Relaxed crystal structures

Os2Si3 (Pbcn), relaxed in r2SCAN:
{"group": "Pbcn", "cell": {"a": 11.188, "b": 8.963, "c": 5.591}, "sites": [["Os", "4c", 0, 0.0374, 0.25], ["Os", "4c", 0, 0.577, 0.25], ["Os", "8d", 0.2449, 0.1871, 0.2377], ["Si", "8d", 0.0742, 0.2048, 0.9427], ["Si", "8d", 0.1324, 0.3965, 0.397], ["Si", "8d", 0.1804, 0.0636, 0.5895]]}

Ru2Sn3 (Pbcn), relaxed in r2SCAN:
{"group": "Pbcn", "cell": {"a": 12.406, "b": 9.956, "c": 6.177}, "sites": [["Ru", "4c", 0, 0.047, 0.25], ["Ru", "4c", 0, 0.5729, 0.25], ["Ru", "8d", 0.2483, 0.1887, 0.2386], ["Sn", "8d", 0.0768, 0.227, 0.9743], ["Sn", "8d", 0.1383, 0.4054, 0.4072], ["Sn", "8d", 0.1653, 0.0724, 0.5765]]}

Os2Ge3 (Pbcn), relaxed in r2SCAN:
{"group": "Pbcn", "cell": {"a": 11.534, "b": 9.259, "c": 5.772}, "sites": [["Os", "4c", 0, 0.039, 0.25], ["Os", "4c", 0, 0.5755, 0.25], ["Os", "8d", 0.2452, 0.1869, 0.2415], ["Ge", "8d", 0.0737, 0.2119, 0.9563], ["Ge", "8d", 0.1318, 0.3953, 0.4012], ["Ge", "8d", 0.1787, 0.0655, 0.5913]]}

Os2Sn3 (Pbcn), relaxed in r2SCAN:
{"group": "Pbcn", "cell": {"a": 12.475, "b": 9.961, "c": 6.202}, "sites": [["Os", "4c", 0, 0.0376, 0.25], ["Os", "4c", 0, 0.5763, 0.25], ["Os", "8d", 0.2472, 0.1882, 0.2348], ["Sn", "8d", 0.0758, 0.2185, 0.9665], ["Sn", "8d", 0.1337, 0.3999, 0.4027], ["Sn", "8d", 0.1724, 0.069, 0.5777]]}
